Relaxed crystal structures

AgC3O5N5 (P21/c), relaxed in r2SCAN:
{"group": "P2_1/c", "cell": {"a": 10.09, "b": 5.091, "c": 14.322, "beta": 103.53}, "sites": [["Ag", "4e", 0.1285, 0.1582, 0.1314], ["C", "4e", 0.2149, 0.5266, 0.3564], ["C", "4e", 0.3201, 0.1505, 0.8413], ["C", "4e", 0.4531, 0.2052, 0.9017], ["O", "4e", 0.0546, 0.66, 0.7954], ["O", "4e", 0.0969, 0.6635, 0.4681], ["O", "4e", 0.1786, 0.6768, 0.2042], ["O", "4e", 0.2292, 0.1791, 0.9966], ["O", "4e", 0.4241, 0.0526, 0.2781], ["N", "4e", 0.1456, 0.6885, 0.2831], ["N", "4e", 0.1771, -0.008, 0.9428], ["N", "4e", 0.3056, 0.1994, 0.2656], ["N", "4e", 0.4714, 0.5977, 0.5139], ["N", "4e", 0.4882, 0.6112, 0.1387]]}

AgC3ON3 (Pbca), relaxed in r2SCAN:
{"group": "Pbca", "cell": {"a": 7.923, "b": 11.341, "c": 10.475}, "sites": [["Ag", "8c", 0.2168, 0.0026, 0.0743], ["C", "8c", 0.0666, 0.1588, 0.3927], ["C", "8c", 0.2327, 0.7, 0.8026], ["C", "8c", 0.2336, 0.196, 0.3715], ["O", "8c", 0.0075, 0.1567, 0.1015], ["N", "8c", 0.0694, 0.6256, 0.089], ["N", "8c", 0.1431, 0.6276, 0.4207], ["N", "8c", 0.2007, 0.6134, 0.7493]]}
